Relaxed point defects in Ba2ZnO3 (C2/c)

Each is one defect in a periodic cell, named by the atoms that it adds and removes. Nearby atoms may have rearranged, and its site needn't be the most stable one. Unless it was free, the lattice is the bulk crystal's, which may come from another functional.

One interstitial Br atom (Ba24BrO36Zn12, charge +1), loosely relaxed in HSE06:
73
Lattice="-8.7738 -5.6872 -0.0266 -8.7738 5.6872 -0.0266 0.7608 0 -12.5618" pbc="T T T"
O -3.965 -1.195 -12.192
O -9.531 -1.123 -12.109
Br -2.001 1.477 -12.092
O -6.669 4.566 -12.097
Ba -12.291 -1.237 -11.678
Ba -6.564 -1.137 -11.709
Ba -9.347 4.433 -11.576
O -3.71 1.812 -11.098
O -9.174 1.953 -10.887
O -6.226 -3.741 -10.808
Ba -12.379 2.292 -10.692
Ba -6.536 2.305 -10.642
Zn -3.727 -0.169 -10.543
Zn -15.234 -0.005 -10.501
Zn -9.442 0.037 -10.518
Ba -8.839 -3.205 -10.294
O -13.965 -1.11 -9.453
O -2.323 -1.071 -9.484
O -8.137 -0.965 -9.379
O -16.888 0.005 -9.408
O -11.082 -0.011 -9.449
O -5.222 0.034 -9.341
Zn -12.7 -0.018 -8.354
Zn -1.046 0.016 -8.374
Zn -6.858 0.036 -8.284
Ba -9.829 2.305 -8.226
Ba -3.95 2.319 -8.202
O -10.126 -3.745 -8.021
Ba -6.613 -3.354 -7.99
O -7.186 1.958 -7.955
O -12.907 1.926 -7.948
Ba -9.817 -1.187 -7.216
Ba -3.878 -1.162 -7.21
Ba -6.901 4.476 -7.24
O -9.738 4.572 -6.77
O -12.603 -1.147 -6.733
O -6.722 -1.133 -6.683
O -10.011 1.098 -5.875
O -7.037 -4.603 -5.849
O -4.102 1.126 -5.83
Ba -9.875 -4.507 -5.36
Ba -6.961 1.182 -5.36
Ba -12.744 1.173 -5.335
O -9.587 -1.965 -4.615
O -3.654 -1.95 -4.598
O -6.669 3.734 -4.59
Ba -12.826 -2.32 -4.41
Ba -9.847 3.336 -4.443
Ba -6.969 -2.391 -4.334
Zn -15.695 -0.03 -4.253
Zn -9.891 -0.043 -4.256
Zn -4.045 -0.057 -4.249
O -5.814 -0.168 -3.288
O -8.595 -5.663 -3.167
O -11.516 -0.07 -3.15
O -14.424 1.077 -3.174
O -8.653 1.115 -3.212
O -2.825 1.016 -3.053
Zn -7.533 -0.098 -2.181
Zn -13.175 -0.039 -2.095
Zn -1.481 -0.046 -2.094
Ba -4.288 -2.35 -1.919
Ba -10.277 -2.344 -1.938
Ba -7.473 3.471 -1.93
O -7.689 -1.974 -1.7
O -13.557 -1.933 -1.73
O -10.458 3.755 -1.649
Ba -4.961 1.196 -1.312
Ba -7.184 -4.478 -0.92
Ba -10.236 1.169 -0.944
O -9.795 -4.577 -0.457
O -13.026 1.088 -0.461
O -7.437 1.083 -0.536

One interstitial Br atom (Ba24BrO36Zn12, atomic moments summing to 0.9 μB), relaxed in HSE06:
73
Lattice="-8.7738 -5.6872 -0.0266 -8.7738 5.6872 -0.0266 0.7608 0 -12.5618" pbc="T T T"
O -9.571 -1.064 -12.198
O -3.713 -1.106 -12.195
O -6.61 4.582 -12.208
Ba -12.418 -0.934 -11.761
Ba -6.486 -1.091 -11.726
Ba -9.552 4.597 -11.683
O -6.265 -3.809 -11.04
O -9.226 2.009 -10.967
Br -3.081 1.931 -10.938
Ba -8.93 -3.246 -10.683
Ba -12.399 2.275 -10.663
Ba -6.67 2.442 -10.663
Zn -15.301 -0.002 -10.592
Zn -9.461 0.071 -10.578
Zn -3.789 -0.423 -10.362
O -5.185 -1.666 -9.504
O -14.005 -1.038 -9.473
O -8.136 -0.942 -9.502
O -16.939 0.001 -9.52
O -11.092 0.047 -9.486
O -2.265 -1.118 -9.385
O -5.24 0.546 -9.445
Zn -12.699 -0.013 -8.36
Zn -6.851 0.069 -8.384
Zn -1.029 0.08 -8.375
Ba -6.708 -3.319 -8.179
Ba -9.837 2.357 -8.24
O -10.052 -3.694 -8.015
Ba -3.949 2.411 -8.023
O -12.935 1.875 -7.896
O -7.249 1.998 -7.946
Ba -9.741 -1.151 -7.301
Ba -6.928 4.544 -7.276
Ba -3.923 -1.186 -7.213
O -6.738 -1.071 -6.758
O -9.648 4.62 -6.762
O -12.526 -1.103 -6.713
O -7.023 -4.532 -5.87
O -9.945 1.148 -5.88
O -4.119 1.146 -5.841
Ba -9.782 -4.463 -5.389
Ba -12.7 1.187 -5.37
Ba -6.924 1.225 -5.393
O -9.491 -1.916 -4.66
O -6.555 3.77 -4.655
O -3.654 -1.932 -4.627
Ba -12.734 -2.306 -4.398
Ba -6.9 -2.307 -4.404
Ba -9.821 3.386 -4.416
Zn -15.644 -0.003 -4.308
Zn -9.806 -0.005 -4.283
Zn -3.964 -0.024 -4.277
O -11.443 -0.037 -3.19
O -5.655 -0.037 -3.235
O -14.38 1.092 -3.218
O -8.553 1.127 -3.198
O -2.689 1.072 -3.192
O -8.538 5.652 -3.228
Zn -13.106 0.001 -2.166
Zn -7.318 0.006 -2.141
Zn -1.389 0.016 -2.092
Ba -4.315 -2.336 -1.968
Ba -7.273 3.4 -1.969
Ba -10.204 -2.304 -1.943
O -13.41 -1.92 -1.732
O -7.583 -1.906 -1.735
O -10.498 3.792 -1.736
Ba -4.441 1.139 -1.229
Ba -7.269 -4.48 -1.044
Ba -10.185 1.24 -1.009
O -12.933 1.182 -0.572
O -9.935 -4.52 -0.52
O -7.109 1.164 -0.523

One interstitial Br atom (Ba24BrO36Zn12, charge -1), loosely relaxed in HSE06:
73
Lattice="-8.7738 -5.6872 -0.0266 -8.7738 5.6872 -0.0266 0.7608 0 -12.5618" pbc="T T T"
O -9.564 -1.055 -12.2
O -3.722 -1.077 -12.157
O -6.525 4.585 -12.247
Ba -6.454 -1.098 -11.691
Ba -12.419 -0.937 -11.746
Ba -9.673 4.627 -11.659
O -6.329 -3.837 -11.103
Br -3.007 1.921 -10.974
O -9.311 2.027 -10.963
Ba -8.901 -3.234 -10.681
Ba -6.74 2.497 -10.663
Zn -15.319 -0.014 -10.626
Zn -9.467 0.084 -10.576
Ba -12.458 2.273 -10.628
Zn -3.946 -0.421 -10.244
O -5.169 -1.78 -9.491
O -14.003 -0.985 -9.469
O -8.112 -0.907 -9.527
O -11.073 -0.03 -9.457
O -5.247 0.837 -9.484
O -8.18 5.606 -9.534
O -2.304 -1.054 -9.351
Zn -6.738 0.078 -8.459
Zn -1.015 0.085 -8.376
Zn -12.671 -0.027 -8.328
Ba -6.632 -3.326 -8.228
Ba -9.874 2.364 -8.227
Ba -3.847 2.417 -8.052
O -9.957 -3.676 -8.026
O -7.337 2.001 -7.917
O -12.848 1.846 -7.831
Ba -9.654 -1.129 -7.313
Ba -6.919 4.531 -7.286
Ba -3.952 -1.204 -7.227
O -6.738 -1.059 -6.786
O -9.636 4.629 -6.753
O -12.546 -1.119 -6.687
O -7.007 -4.536 -5.864
O -9.948 1.137 -5.86
O -4.099 1.14 -5.853
Ba -9.758 -4.462 -5.403
Ba -6.935 1.229 -5.43
Ba -12.685 1.165 -5.348
O -9.466 -1.922 -4.655
O -6.555 3.761 -4.651
O -3.673 -1.947 -4.604
Ba -12.74 -2.326 -4.406
Ba -6.876 -2.306 -4.428
Ba -9.834 3.386 -4.421
Zn -15.645 -0.013 -4.313
Zn -9.799 -0.018 -4.272
Zn -3.968 -0.031 -4.287
O -11.431 -0.066 -3.172
O -5.665 -0.032 -3.246
O -14.381 1.074 -3.214
O -8.56 1.132 -3.194
O -2.694 1.066 -3.196
O -8.552 5.629 -3.244
Zn -13.106 -0.015 -2.159
Zn -7.33 -0.001 -2.14
Zn -1.399 0.006 -2.094
Ba -7.262 3.393 -1.971
Ba -10.2 -2.308 -1.929
Ba -4.344 -2.331 -1.935
O -13.398 -1.939 -1.738
O -7.569 -1.914 -1.748
O -10.529 3.789 -1.731
Ba -4.469 1.132 -1.228
Ba -7.285 -4.487 -1.058
Ba -10.2 1.247 -0.991
O -12.94 1.173 -0.584
O -9.932 -4.533 -0.532
O -7.139 1.165 -0.53
